Relaxed structures from a DFT study of C on Se's site in Ge4Se3S (P-1)

They can include metastable forms and reference structures, such as a clean host or a free molecule. Learned potentials proposed many of the starting structures, and made any amorphous part.

A periodic cell (CGe32S8Se23, charge -1, atomic moments summing to 0.7 μB), relaxed in r2SCAN+rVV10:
64
Lattice="-11.7588 0.0165 -0.0215 3.5389 -2.9523 -10.8487 -3.7098 -11.5476 0.0072" pbc="T T T"
Ge -4.677 -4.676 -9.677
Ge -5.928 -13.421 -9.479
Ge -1.089 -7.661 -9.466
Ge -7.012 -7.607 -9.52
Ge -9.337 -10.571 -9.367
Ge -3.446 -10.566 -9.402
Ge 1.363 -4.803 -9.351
Se -8.449 -13.746 -9.226
Se -5.975 -10.903 -9.199
Se -9.493 -8.001 -9.208
Se -3.589 -8.039 -9.209
Se -7.125 -5.065 -9.214
Se -1.181 -5.135 -9.205
Se -2.377 -13.832 -9.083
Se -0.058 -11.04 -9.065
Ge -11.566 -13.595 -8.881
S -4.117 -5.125 -7.168
S -8.916 -10.937 -7.021
S -2.999 -10.935 -7.02
Se -6.577 -7.967 -7.024
Se -0.664 -7.956 -6.966
S -9.942 -5.098 -7.021
Se -1.812 -2.204 -6.982
C -7.422 -2.386 -6.925
Ge -2.989 -13.345 -6.665
Ge -6.549 -10.533 -6.694
Ge -0.629 -10.504 -6.653
Ge -9.867 -7.489 -6.689
Ge -4.071 -7.497 -6.713
Ge -1.775 -4.761 -6.721
Ge -7.473 -4.44 -6.662
Ge -5.411 -1.937 -6.678
Ge -8.456 -1.559 -5.384
Ge -10.227 -9.75 -4.179
Ge -7.936 -6.875 -4.16
Ge -11.279 -3.975 -4.222
Ge -5.415 -3.939 -4.156
Ge -6.801 -12.652 -4.127
Ge -4.349 -9.761 -4.092
Ge -2.059 -6.987 -4.11
Se -10.061 -12.275 -3.977
S -8.894 -3.686 -4.002
Se -11.298 -6.526 -3.856
Se -4.269 -12.28 -3.792
S -7.844 -9.295 -3.815
Se -5.399 -6.471 -3.847
S -3.053 -3.543 -3.795
S -1.984 -9.369 -3.736
Se -10.751 -9.392 -1.668
Se -11.805 -3.585 -1.696
Se -5.983 -3.55 -1.681
Se -9.394 -0.717 -1.712
Se -4.894 -9.34 -1.603
Se -2.479 -6.455 -1.602
Se -8.365 -6.425 -1.648
Ge -8.519 -3.836 -1.603
Se -3.569 -0.644 -1.617
Ge -7.418 -9.661 -1.444
Ge -10.852 -6.852 -1.352
Ge -2.567 -3.914 -1.434
Ge -6.107 -1.021 -1.446
Ge -13.267 -9.814 -1.344
Ge -4.976 -6.82 -1.339
Ge -0.058 -1.064 -1.265

A periodic cell (CGe72S18Se53, charge -1, atomic moments summing to 0.7 μB), relaxed in r2SCAN+rVV10:
144
Lattice="7.2487 8.5952 -10.8559 7.1351 8.7137 10.8612 10.3895 -8.62 10.8881" pbc="T T T"
S 5.56 6.407 -7.049
C 8.102 9.083 -6.962
Ge 8.009 7.017 -6.695
Ge 10.11 9.563 -6.692
Ge 7.567 4.637 -4.156
Ge 10.089 7.554 -4.191
S 6.599 7.892 -4.036
Se 9.069 10.799 -4.02
Se 10.102 5.019 -3.849
S 12.451 7.955 -3.821
Se 7.116 5.137 -1.667
Se 9.497 7.947 -1.721
Se 11.867 10.859 -1.691
Se 4.712 2.198 -1.64
Se 10.598 2.166 -1.637
Se 13.006 5.065 -1.609
Ge 6.964 7.712 -1.621
Ge 12.871 7.612 -1.453
Ge 9.328 10.47 -1.484
Ge 11.748 13.39 -1.466
Ge 13.941 1.839 -1.407
Ge 2.187 1.858 -1.406
Ge 8.057 1.863 -1.424
Ge 10.497 4.693 -1.352
Ge 4.623 4.75 -1.379
Ge 6.06 1.032 1.386
Ge 11.983 1.04 1.406
Ge 8.477 3.913 1.436
Ge 14.375 3.9 1.445
Ge 10.848 6.827 1.357
Ge 16.743 6.778 1.39
Ge 13.298 9.694 1.437
Ge 15.661 12.609 1.378
Se 3.564 0.656 1.642
Se 9.474 0.666 1.645
Se 14.229 6.436 1.649
Se 8.338 6.458 1.604
Se 10.768 9.364 1.626
Se 13.155 12.234 1.629
Se 15.581 15.136 1.646
Se 5.961 3.566 1.664
Se 11.858 3.578 1.669
Se 16.662 9.309 1.657
Se 15.45 0.659 1.827
Se 17.757 3.422 1.8
Ge 18.04 0.837 1.957
S 7.835 9.345 3.746
S 4.161 -2.25 3.783
S 10.03 -2.24 3.83
S 3.02 3.512 3.792
S 8.928 3.551 3.803
S 14.803 3.558 3.841
Se 5.366 6.474 3.839
S 13.735 9.331 3.806
Se 10.2 12.275 3.836
Se 6.474 0.692 3.875
Se 12.341 0.702 3.911
Se 11.254 6.495 3.856
Se 17.137 6.491 3.897
Se 16.071 12.244 3.863
Ge 6.532 -1.863 4.142
Ge 8.993 1.118 4.14
Ge 5.378 3.893 4.144
Ge 7.89 6.922 4.094
Ge 13.779 6.912 4.144
Ge 10.215 9.718 4.106
Ge 16.126 9.69 4.14
Ge 12.749 12.712 4.123
Ge 12.41 -1.868 4.169
Ge 14.846 1.169 4.214
Ge 11.299 3.941 4.156
Ge 17.16 3.932 4.177
Ge 17.465 1.293 5.419
Ge 8.701 -1 6.74
Ge 14.609 -1.007 6.654
Ge 5.106 1.799 6.674
Ge 11.034 1.821 6.739
Ge 19.323 4.728 6.694
Ge 7.581 4.769 6.721
Ge 9.899 7.583 6.745
Ge 12.382 10.549 6.739
Ge 18.264 10.511 6.745
Ge 6.201 -3.978 6.754
Ge 12.072 -3.976 6.769
Ge 13.463 4.775 6.763
Ge 15.76 7.565 6.781
Ge 21.652 7.578 6.781
Se 8.726 -3.561 7.031
Se 14.597 -3.566 7.003
Se 7.625 2.214 7.005
S 21.704 5.147 7.05
Se 12.424 7.997 7.021
Se 18.305 7.96 7.043
S 11.079 -0.625 7.076
Se 13.536 2.229 7.051
S 9.961 5.156 7.064
S 15.823 5.162 7.105
S 14.763 10.923 7.07
S 20.649 10.904 7.088
Se 16.444 2.228 9.135
Se 8.153 -0.661 9.224
Se 14.088 -0.686 9.161
Se 10.543 2.256 9.228
Se 7.034 5.12 9.199
Se 12.919 5.12 9.244
Se 18.83 5.052 9.195
Se 9.461 8.029 9.234
Se 9.222 -6.442 9.273
Se 11.637 -3.532 9.26
Se 15.331 8.049 9.263
Se 21.228 8.012 9.28
Ge 11.559 -0.981 9.428
Ge 10.393 4.792 9.439
Ge 9.13 -3.903 9.527
Ge 8.036 1.886 9.493
Ge 16.3 4.668 9.487
Ge 18.721 7.584 9.53
Ge 6.954 7.656 9.531
Ge 12.826 7.658 9.531
Ge 14.043 1.859 9.56
Ge 15.353 -1.802 12.233
Ge 17.766 1.103 12.243
Ge 14.297 3.978 12.217
Ge 20.165 3.998 12.235
Ge 11.946 1.048 12.296
Ge 16.744 6.832 12.309
Ge 10.84 6.857 12.254
Ge 12.993 -4.733 12.352
Ge 22.625 6.856 12.379
Se 12.844 -2.168 12.502
Se 15.253 0.742 12.523
Se 11.786 3.589 12.493
Se 17.65 3.633 12.515
Se 14.214 6.52 12.523
Se 20.078 6.53 12.547
S 12.368 0.709 14.682
Se 14.698 3.637 14.73
Ge 12.431 -1.717 14.994
Ge 14.753 1.083 15.016
Ge 11.348 4.046 14.976
Ge 17.226 4.041 15.016
Ge 16.883 1.936 17.647
Se 16.925 -0.618 17.906
S 19.267 2.32 17.961

A periodic cell (CGe72S18Se53, charge -2), relaxed in r2SCAN+rVV10:
144
Lattice="7.2487 8.5952 -10.8559 7.1351 8.7137 10.8612 10.3895 -8.62 10.8881" pbc="T T T"
S 5.522 6.421 -7.036
C 8.092 9.108 -6.952
Ge 8.017 7.064 -6.671
Ge 10.089 9.556 -6.67
Ge 10.055 7.58 -4.167
Ge 7.542 4.66 -4.128
S 6.599 7.81 -4.004
Se 9.152 10.822 -3.989
Se 4.215 4.997 -3.86
Se 10.087 5.037 -3.858
S 12.423 7.978 -3.82
Se 9.482 7.966 -1.694
Se 4.724 2.149 -1.625
Se 10.593 2.169 -1.632
Se 7.132 5.095 -1.63
Se 13.012 5.07 -1.612
Ge 6.944 7.692 -1.626
Se 11.916 10.845 -1.632
Ge 12.861 7.621 -1.455
Ge 9.352 10.495 -1.472
Ge 2.204 1.819 -1.386
Ge 8.055 1.842 -1.435
Ge 13.964 1.832 -1.397
Ge 4.636 4.697 -1.351
Ge 10.495 4.701 -1.361
Ge 11.799 13.381 -1.437
Ge 6.044 1.034 1.382
Ge 11.975 1.027 1.396
Ge 8.491 3.91 1.441
Ge 10.87 6.821 1.359
Ge 16.769 6.794 1.39
Ge 13.316 9.7 1.441
Ge 15.673 12.62 1.375
Ge 14.414 3.881 1.477
Se 3.54 0.68 1.634
Se 9.459 0.67 1.63
Se 8.356 6.461 1.622
Se 16.671 9.331 1.631
Se 10.787 9.356 1.632
Se 13.161 12.242 1.643
Se 15.571 15.146 1.644
Se 5.969 3.57 1.656
Se 11.883 3.564 1.662
Se 14.255 6.43 1.652
Se 15.461 0.664 1.765
Se 17.765 3.446 1.766
Ge 18.055 0.85 1.978
S 4.15 -2.225 3.769
S 10.024 -2.247 3.818
S 8.95 3.541 3.809
S 3.023 3.558 3.814
Se 5.391 6.486 3.845
S 7.854 9.333 3.755
S 13.755 9.315 3.806
Se 10.198 12.273 3.842
Se 6.484 0.704 3.866
Se 12.307 0.693 3.899
S 14.841 3.529 3.854
Se 11.283 6.478 3.857
Se 17.162 6.516 3.891
Se 16.08 12.256 3.863
Ge 12.41 -1.864 4.143
Ge 6.525 -1.848 4.126
Ge 9.013 1.105 4.13
Ge 5.38 3.903 4.146
Ge 11.33 3.921 4.148
Ge 7.914 6.913 4.111
Ge 13.813 6.892 4.14
Ge 10.23 9.718 4.113
Ge 16.147 9.698 4.121
Ge 12.743 12.739 4.138
Ge 14.858 1.104 4.178
Ge 17.216 3.939 4.17
Ge 17.431 1.349 5.431
Ge 14.62 -1.054 6.668
Ge 8.703 -1.011 6.743
Ge 5.075 1.83 6.709
Ge 11.06 1.801 6.732
Ge 13.511 4.732 6.737
Ge 19.382 4.721 6.704
Ge 7.601 4.76 6.732
Ge 9.93 7.561 6.735
Ge 12.386 10.534 6.744
Ge 18.271 10.509 6.749
Ge 6.204 -3.98 6.754
Ge 12.09 -4.013 6.771
Ge 15.792 7.532 6.755
Se 8.73 -3.57 7.03
Se 7.638 2.213 6.992
Se 13.577 2.188 7.026
Se 6.577 7.987 7.032
Se 12.453 7.972 7.007
Se 18.328 7.957 7.031
S 11.087 -0.643 7.071
S 9.992 5.138 7.056
S 15.874 5.129 7.086
S 21.772 5.149 7.078
S 14.762 10.924 7.065
S 20.657 10.903 7.091
Se 16.482 2.207 9.115
Se 8.144 -0.659 9.223
Se 14.093 -0.7 9.188
Se 10.576 2.235 9.226
Se 7.086 5.107 9.226
Se 12.961 5.089 9.226
Se 18.857 5.062 9.211
Se 9.501 7.995 9.23
Se 15.357 8.01 9.241
Se 9.241 -6.451 9.269
Se 11.653 -3.556 9.264
Se 21.253 8.006 9.278
Ge 11.568 -0.998 9.428
Ge 10.436 4.769 9.43
Ge 9.143 -3.916 9.533
Ge 14.074 1.845 9.547
Ge 8.06 1.887 9.484
Ge 16.33 4.648 9.476
Ge 12.853 7.623 9.513
Ge 18.741 7.588 9.527
Ge 6.997 7.636 9.557
Ge 15.363 -1.797 12.231
Ge 17.783 1.104 12.245
Ge 14.305 3.975 12.212
Ge 20.171 3.991 12.229
Ge 10.824 6.882 12.236
Ge 11.956 1.064 12.289
Ge 16.739 6.836 12.298
Ge 13.005 -4.72 12.371
Ge 22.632 6.856 12.383
Se 12.853 -2.148 12.503
Se 15.274 0.743 12.517
Se 11.793 3.607 12.481
Se 17.651 3.636 12.505
Se 14.213 6.512 12.503
Se 20.076 6.521 12.515
S 12.384 0.726 14.675
Se 14.701 3.639 14.727
Ge 12.446 -1.7 14.997
Ge 14.767 1.09 15.013
Ge 17.226 4.043 15.007
Ge 11.349 4.074 14.97
Ge 14.449 -1.034 17.639
Ge 16.903 1.914 17.644
S 19.286 2.286 17.974

A periodic cell (CGe72S18Se53), relaxed in r2SCAN+rVV10:
144
Lattice="7.2487 8.5952 -10.8559 7.1351 8.7137 10.8612 10.3895 -8.62 10.8881" pbc="T T T"
C 8.221 9.018 -7.149
S 5.529 6.449 -6.953
Ge 10.093 9.596 -6.656
Ge 7.993 7.077 -6.65
Ge 7.565 4.64 -4.085
Ge 10.039 7.588 -4.117
Ge 12.342 10.396 -4.088
Ge 13.44 4.622 -4.046
Se 10.095 5.037 -3.8
S 12.424 7.97 -3.757
Se 4.704 2.177 -1.566
Se 10.59 2.167 -1.566
Se 7.127 5.083 -1.575
Se 13 5.078 -1.554
Se 9.5 7.945 -1.603
Se 11.905 10.848 -1.581
Ge 2.18 1.849 -1.352
Ge 8.058 1.848 -1.368
Ge 13.939 1.847 -1.359
Ge 6.983 7.623 -1.379
Ge 12.841 7.625 -1.383
Ge 11.761 13.385 -1.361
Ge 4.621 4.715 -1.28
Ge 10.488 4.706 -1.296
Ge 9.4 10.47 -1.316
Ge 6.042 1.059 1.403
Ge 11.944 1.07 1.434
Ge 16.718 6.819 1.433
Ge 10.84 6.851 1.418
Ge 15.659 12.615 1.414
Ge 8.465 3.928 1.505
Ge 14.348 3.939 1.524
Ge 13.277 9.725 1.512
Se 3.56 0.686 1.725
Se 9.456 0.672 1.696
Se 5.937 3.598 1.717
Se 11.829 3.603 1.722
Se 8.331 6.471 1.703
Se 14.206 6.48 1.707
Se 16.648 9.336 1.718
Se 10.753 9.387 1.711
Se 13.14 12.271 1.716
Se 15.419 0.661 1.807
Se 17.767 3.487 1.811
Se 15.578 15.121 1.755
Ge 17.693 1.156 2.342
S 4.149 -2.214 3.844
S 10.046 -2.229 3.879
Se 6.478 0.712 3.904
Se 12.339 0.716 3.945
S 2.999 3.553 3.902
S 8.91 3.563 3.874
S 14.77 3.591 3.92
Se 5.367 6.483 3.929
Se 11.245 6.504 3.922
Se 17.136 6.493 3.942
S 7.843 9.341 3.875
S 13.722 9.351 3.876
Se 10.192 12.291 3.933
Se 16.069 12.258 3.91
Ge 12.434 -1.854 4.199
Ge 6.531 -1.836 4.188
Ge 8.986 1.131 4.194
Ge 5.378 3.902 4.216
Ge 11.29 3.951 4.212
Ge 7.892 6.911 4.198
Ge 13.77 6.928 4.202
Ge 19.685 6.876 4.202
Ge 10.231 9.733 4.205
Ge 16.114 9.72 4.209
Ge 12.741 12.748 4.218
Ge 18.592 12.674 4.191
Ge 17.139 3.985 4.335
Ge 14.809 1.18 4.356
Ge 12.061 -3.984 6.843
Ge 8.657 -1.004 6.801
Ge 14.536 -1.019 6.813
Ge 10.967 1.789 6.809
Ge 16.848 1.793 6.845
Ge 7.569 4.772 6.802
Ge 13.445 4.781 6.803
Ge 19.335 4.759 6.812
Ge 9.898 7.575 6.802
Ge 15.784 7.58 6.816
Ge 21.662 7.564 6.844
Ge 12.37 10.549 6.801
Ge 18.251 10.53 6.806
Se 8.718 -3.556 7.081
Se 14.592 -3.563 7.105
S 11.043 -0.636 7.139
S 16.923 -0.623 7.133
Se 7.623 2.218 7.065
Se 13.504 2.219 7.074
Se 19.37 2.191 7.059
S 9.956 5.147 7.123
S 15.841 5.142 7.13
Se 12.422 7.997 7.075
Se 18.311 7.977 7.096
S 14.755 10.925 7.122
S 20.636 10.909 7.137
S 21.716 5.132 7.155
Se 9.215 -6.439 9.331
Se 11.624 -3.534 9.336
Se 8.126 -0.663 9.292
Se 14.011 -0.668 9.303
Se 10.548 2.241 9.299
Se 16.422 2.235 9.327
Se 7.044 5.118 9.296
Se 12.926 5.108 9.294
Se 18.806 5.094 9.302
Se 9.477 8.015 9.292
Se 15.347 8.014 9.308
Se 21.227 8.017 9.339
Ge 11.482 -0.989 9.508
Ge 10.396 4.784 9.493
Ge 16.279 4.78 9.504
Ge 9.111 -3.907 9.576
Ge 8.033 1.875 9.569
Ge 13.913 1.862 9.585
Ge 12.835 7.648 9.578
Ge 18.718 7.631 9.597
Ge 6.958 7.653 9.583
Ge 15.37 -1.792 12.313
Ge 14.297 3.99 12.296
Ge 20.181 3.988 12.317
Ge 10.836 6.874 12.331
Ge 11.933 1.073 12.373
Ge 17.808 1.073 12.39
Ge 16.748 6.839 12.373
Ge 13.082 -4.733 12.452
Ge 22.666 6.786 12.461
Se 12.851 -2.176 12.57
Se 15.278 0.748 12.586
Se 11.782 3.618 12.557
Se 17.663 3.619 12.575
Se 14.216 6.526 12.565
Se 20.109 6.534 12.576
S 12.367 0.707 14.739
Se 14.701 3.648 14.794
Ge 14.754 1.093 15.075
Ge 17.23 4.058 15.065
Ge 16.872 1.937 17.704
Se 16.938 -0.622 17.967
S 19.265 2.308 18.028

A periodic cell (CGe32S8Se23), relaxed in r2SCAN+rVV10:
64
Lattice="-11.7588 0.0165 -0.0215 3.5389 -2.9523 -10.8487 -3.7098 -11.5476 0.0072" pbc="T T T"
Ge -4.92 -4.455 -10.247
Ge -6.032 -13.361 -9.5
Ge -1.124 -7.61 -9.475
Ge -7.052 -7.512 -9.542
Ge -9.321 -10.567 -9.354
Ge -3.469 -10.492 -9.425
Se -8.589 -13.664 -9.278
Se -7.223 -4.934 -9.285
Ge 1.349 -4.818 -9.314
Se -6.007 -10.847 -9.233
Se -9.518 -7.985 -9.238
Se -3.616 -7.981 -9.203
Se -1.184 -5.098 -9.182
Se -2.38 -13.831 -9.117
Se -0.054 -11.076 -9.113
Ge -11.639 -13.562 -8.745
S -4.116 -5.086 -7.106
S -8.937 -10.902 -7.005
S -3.013 -10.895 -7.038
Se -0.674 -7.972 -6.979
Se -6.602 -7.881 -7.049
S -9.938 -5.095 -6.991
Se -1.852 -2.156 -7.008
C -7.432 -2.372 -6.855
Ge -3.03 -13.301 -6.669
Ge -6.572 -10.464 -6.722
Ge -0.642 -10.506 -6.66
Ge -9.869 -7.497 -6.702
Ge -4.083 -7.41 -6.683
Ge -1.834 -4.729 -6.67
Ge -7.447 -4.445 -6.657
Ge -5.416 -1.935 -6.664
Ge -8.478 -1.55 -5.298
Ge -10.212 -9.753 -4.177
Ge -7.901 -6.892 -4.159
Ge -11.254 -3.98 -4.244
Ge -5.362 -3.99 -4.212
Ge -4.377 -9.74 -4.106
Ge -2.038 -6.975 -4.116
Ge -3.088 -1.118 -4.142
Se -10.039 -12.282 -3.961
S -8.859 -3.711 -3.994
Se -11.276 -6.526 -3.869
Se -4.248 -12.27 -3.833
S -1.993 -9.38 -3.763
S -7.83 -9.312 -3.812
Se -5.363 -6.515 -3.845
S -3.018 -3.555 -3.814
Se -10.746 -9.365 -1.664
Se -11.801 -3.58 -1.706
Se -5.927 -3.588 -1.71
Se -9.436 -0.668 -1.696
Se -4.871 -9.36 -1.585
Se -2.465 -6.453 -1.597
Se -8.339 -6.446 -1.641
Ge -8.45 -3.889 -1.608
Se -3.548 -0.67 -1.601
Ge -13.275 -9.693 -1.396
Ge -7.396 -9.682 -1.442
Ge -10.842 -6.828 -1.361
Ge -2.558 -3.911 -1.444
Ge -6.049 -1.076 -1.443
Ge -4.955 -6.83 -1.329
Ge -0.159 -1.07 -1.32

A periodic cell (CGe32S8Se23), relaxed in r2SCAN+rVV10:
64
Lattice="-11.7588 0.0165 -0.0215 3.5389 -2.9523 -10.8487 -3.7098 -11.5476 0.0072" pbc="T T T"
Ge -5.928 -13.397 -9.546
Ge -1.078 -7.65 -9.518
Ge -6.938 -7.598 -9.504
Ge 1.251 -5.008 -9.456
Ge -4.64 -4.802 -9.471
Ge -11.617 -13.39 -9.435
Ge -3.307 -10.65 -9.419
Ge -9.146 -10.634 -9.394
Se -8.464 -13.809 -9.266
Se -7.151 -5.07 -9.254
Se -5.855 -10.868 -9.241
Se 0.075 -10.881 -9.211
Se -9.379 -8.125 -9.188
Se -3.528 -8.12 -9.198
Se -1.265 -5.112 -9.239
Se 1.342 -2.494 -9.066
C -8.857 -2.376 -7.742
S -2.765 -10.981 -7.057
S -10.086 -5.238 -7.116
S -4.155 -5.158 -7.089
S -8.622 -11.005 -7.022
Se -0.602 -7.988 -7.008
Se -6.496 -7.91 -7.011
Ge -7.996 -4.071 -6.964
Se -1.991 -2.148 -7.011
Ge -12.196 -10.496 -6.774
Ge -6.299 -10.447 -6.743
Ge -9.852 -7.59 -6.703
Ge -3.998 -7.541 -6.705
Ge -1.805 -4.694 -6.74
Ge -4.554 -1.848 -6.691
Ge 1.418 -1.769 -6.471
Ge -4.322 -9.769 -4.156
Ge -1.994 -6.972 -4.16
Ge -7.919 -6.894 -4.158
Ge -10.25 -9.711 -4.118
Ge -5.491 -3.928 -4.15
Ge 0.371 -3.933 -4.109
Ge -3.104 -1.178 -4.078
Ge -9.016 -1.129 -4.051
Se -10.231 -12.269 -3.859
Se -5.396 -6.48 -3.854
Se -4.316 -12.303 -3.803
S -1.928 -9.398 -3.801
S -7.853 -9.315 -3.809
Se -11.254 -6.489 -3.848
S -3.082 -3.577 -3.789
S -8.992 -3.524 -3.783
Se -4.869 -9.365 -1.674
Se -2.456 -6.479 -1.662
Se -8.344 -6.427 -1.657
Se -10.751 -9.352 -1.621
Se -11.87 -3.599 -1.625
Se -5.987 -3.579 -1.632
Se -3.583 -0.654 -1.625
Se -9.468 -0.646 -1.613
Ge -7.392 -9.649 -1.461
Ge -13.292 -9.639 -1.432
Ge -4.953 -6.843 -1.363
Ge -2.619 -3.96 -1.411
Ge -8.496 -3.908 -1.402
Ge -10.841 -6.813 -1.344
Ge -6.092 -1.056 -1.344
Ge -0.218 -1.083 -1.266

A periodic cell (CGe32S8Se23), relaxed in r2SCAN+rVV10:
64
Lattice="-11.7588 0.0165 -0.0215 3.5389 -2.9523 -10.8487 -3.7098 -11.5476 0.0072" pbc="T T T"
Ge -5.386 -13.529 -9.459
Ge -6.919 -7.824 -9.53
Ge -1.036 -7.676 -9.499
Ge -4.517 -4.803 -9.473
Ge -9.295 -10.586 -9.362
Ge -3.385 -10.542 -9.415
Ge 1.343 -4.652 -9.429
Se -9.437 -8.008 -9.257
Se -3.558 -7.996 -9.252
Se -6.945 -5.326 -9.309
Se -2.781 -13.677 -9.164
Ge -11.582 -13.573 -9.212
Se -5.87 -11.04 -9.238
Se -1.135 -5.164 -9.176
Se -0.012 -11.041 -9.101
Se -8.962 -13.933 -8.883
C -6.795 -2.503 -7.553
S -9.794 -4.935 -7.152
S -4.092 -5.18 -7.094
S -8.872 -10.862 -7.009
S -3.03 -10.816 -7.018
Se -6.505 -8.089 -7.028
Se -0.601 -7.979 -7.006
Ge -7.205 -4.459 -6.904
Se -1.885 -2.251 -6.945
Ge -3.997 -7.603 -6.762
Ge -9.787 -7.354 -6.792
Ge -6.477 -10.629 -6.738
Ge -12.369 -10.491 -6.664
Ge -1.712 -4.796 -6.684
Ge -3.087 -13.246 -6.577
Ge -5.454 -1.693 -6.265
Ge -4.39 -9.744 -4.169
Ge -7.916 -6.899 -4.192
Ge -2.029 -6.922 -4.177
Ge -5.447 -3.985 -4.159
Ge 0.427 -3.955 -4.163
Ge -3.145 -1.168 -4.168
Ge -12.839 -12.637 -4.089
Ge -10.307 -9.643 -4.132
Se -4.318 -12.29 -3.866
Se -10.312 -12.209 -3.881
Se -11.264 -6.477 -3.885
Se -5.39 -6.515 -3.853
S -1.991 -9.354 -3.828
S -7.903 -9.314 -3.808
S -3.074 -3.585 -3.808
S -8.956 -3.503 -3.85
Se -4.898 -9.39 -1.66
Se -2.473 -6.467 -1.655
Se -8.369 -6.418 -1.69
Se -11.857 -3.579 -1.696
Se -5.981 -3.566 -1.676
Se -3.602 -0.677 -1.658
Se -10.816 -9.343 -1.636
Se -9.494 -0.621 -1.62
Ge -7.42 -9.685 -1.46
Ge -13.356 -9.609 -1.465
Ge -8.509 -3.893 -1.479
Ge -10.865 -6.802 -1.367
Ge -2.613 -3.932 -1.428
Ge -4.965 -6.86 -1.343
Ge -6.085 -1.058 -1.348
Ge -0.232 -1.067 -1.318

A periodic cell (CGe32S8Se23), relaxed in HSE06:
64
Lattice="-11.7588 0.0165 -0.0215 3.5389 -2.9523 -10.8487 -3.7098 -11.5476 0.0072" pbc="T T T"
Ge -5.884 -13.421 -9.554
Ge -1.092 -7.66 -9.549
Ge -6.955 -7.629 -9.545
Ge -4.52 -4.789 -9.489
Ge -9.238 -10.576 -9.37
Ge -3.491 -10.556 -9.446
Ge 1.46 -4.895 -9.387
Se -1.106 -5.142 -9.266
Se -2.341 -13.854 -9.154
Se -8.337 -13.815 -9.221
Se -6.005 -10.901 -9.227
Se -9.465 -8.025 -9.234
Se -3.594 -8.031 -9.249
Se -7.019 -5.127 -9.194
Se -0.038 -11.01 -9.127
Ge -11.889 -13.285 -8.538
C -7.225 -2.501 -7.209
S -3.033 -10.895 -7.058
Se -6.544 -8.008 -7.051
S -4.037 -5.162 -7.124
S -9.921 -5.092 -7.074
Se -1.752 -2.237 -7.058
S -8.925 -10.931 -7.046
Se -0.668 -7.948 -7.035
Ge -4.026 -7.564 -6.753
Ge -1.657 -4.785 -6.78
Ge -6.546 -10.554 -6.728
Ge -9.861 -7.486 -6.74
Ge -7.452 -4.438 -6.727
Ge -5.357 -1.908 -6.741
Ge -3.019 -13.288 -6.588
Ge -0.681 -10.44 -6.595
Ge -10.234 -9.734 -4.166
Ge -4.354 -9.74 -4.179
Ge -7.906 -6.929 -4.209
Ge -2.024 -6.933 -4.165
Ge -11.309 -3.954 -4.167
Ge -5.428 -3.968 -4.188
Ge -3.129 -1.193 -4.209
Ge -8.995 -1.148 -4.135
Se -10.191 -12.28 -3.872
Se -4.291 -12.296 -3.907
Se -11.263 -6.492 -3.876
Se -5.387 -6.509 -3.891
S -1.96 -9.351 -3.839
S -7.858 -9.346 -3.849
S -8.93 -3.551 -3.826
S -3.044 -3.594 -3.826
Se -10.755 -9.36 -1.681
Se -4.876 -9.389 -1.702
Se -8.343 -6.453 -1.692
Se -2.477 -6.471 -1.668
Se -11.843 -3.585 -1.687
Se -5.955 -3.607 -1.681
Se -9.425 -0.675 -1.673
Se -3.532 -0.691 -1.694
Ge -13.272 -9.683 -1.486
Ge -7.393 -9.708 -1.492
Ge -2.611 -3.933 -1.46
Ge -4.973 -6.865 -1.406
Ge -10.834 -6.825 -1.373
Ge -8.475 -3.926 -1.45
Ge -6.023 -1.083 -1.372
Ge -0.174 -1.078 -1.404

A periodic cell (CGe32S8Se23, charge -1, net moment 1 μB), relaxed in HSE06:
64
Lattice="-11.7588 0.0165 -0.0215 3.5389 -2.9523 -10.8487 -3.7098 -11.5476 0.0072" pbc="T T T"
Ge -4.658 -4.686 -9.64
Ge -5.91 -13.425 -9.463
Ge -1.092 -7.668 -9.453
Ge -7.002 -7.611 -9.499
Ge -9.356 -10.55 -9.369
Ge -3.463 -10.566 -9.413
Ge 1.359 -4.786 -9.347
Se -8.413 -13.75 -9.204
Se -5.986 -10.903 -9.193
Se -9.492 -7.985 -9.201
Se -3.589 -8.042 -9.197
Se -7.112 -5.085 -9.207
Se -1.179 -5.142 -9.188
Se -2.372 -13.816 -9.025
Se -0.07 -11.02 -9.034
Ge -11.545 -13.596 -8.902
S -4.121 -5.12 -7.172
S -8.92 -10.939 -7.04
S -3.021 -10.919 -7.027
Se -6.576 -7.985 -7.018
Se -0.664 -7.972 -6.955
S -9.924 -5.099 -7.03
Se -1.778 -2.202 -6.965
C -7.39 -2.412 -6.934
Ge -2.992 -13.303 -6.657
Ge -6.554 -10.543 -6.696
Ge -0.663 -10.501 -6.659
Ge -9.863 -7.487 -6.698
Ge -4.072 -7.495 -6.713
Ge -1.775 -4.772 -6.723
Ge -7.485 -4.467 -6.668
Ge -5.394 -1.911 -6.669
Ge -8.409 -1.608 -5.425
Ge -10.252 -9.743 -4.187
Ge -7.933 -6.886 -4.174
Ge -11.269 -3.951 -4.224
Ge -5.406 -3.952 -4.154
Ge -4.345 -9.751 -4.092
Ge -2.05 -6.979 -4.103
Ge -3.087 -1.121 -4.14
Se -10.108 -12.3 -4.016
S -8.877 -3.645 -4.035
Se -11.282 -6.5 -3.851
Se -5.398 -6.486 -3.855
Se -4.285 -12.272 -3.765
S -7.881 -9.308 -3.827
S -3.049 -3.551 -3.786
S -1.986 -9.356 -3.713
Se -10.738 -9.405 -1.68
Se -8.364 -6.402 -1.671
Se -11.78 -3.593 -1.711
Se -5.983 -3.564 -1.686
Se -9.412 -0.698 -1.667
Se -4.909 -9.356 -1.625
Se -2.485 -6.446 -1.613
Ge -8.513 -3.822 -1.623
Se -3.621 -0.638 -1.647
Ge -7.436 -9.654 -1.462
Ge -6.137 -1.043 -1.469
Ge -10.841 -6.86 -1.357
Ge -4.985 -6.833 -1.359
Ge -2.549 -3.912 -1.43
Ge -13.254 -9.793 -1.325
Ge -0.069 -1.076 -1.237
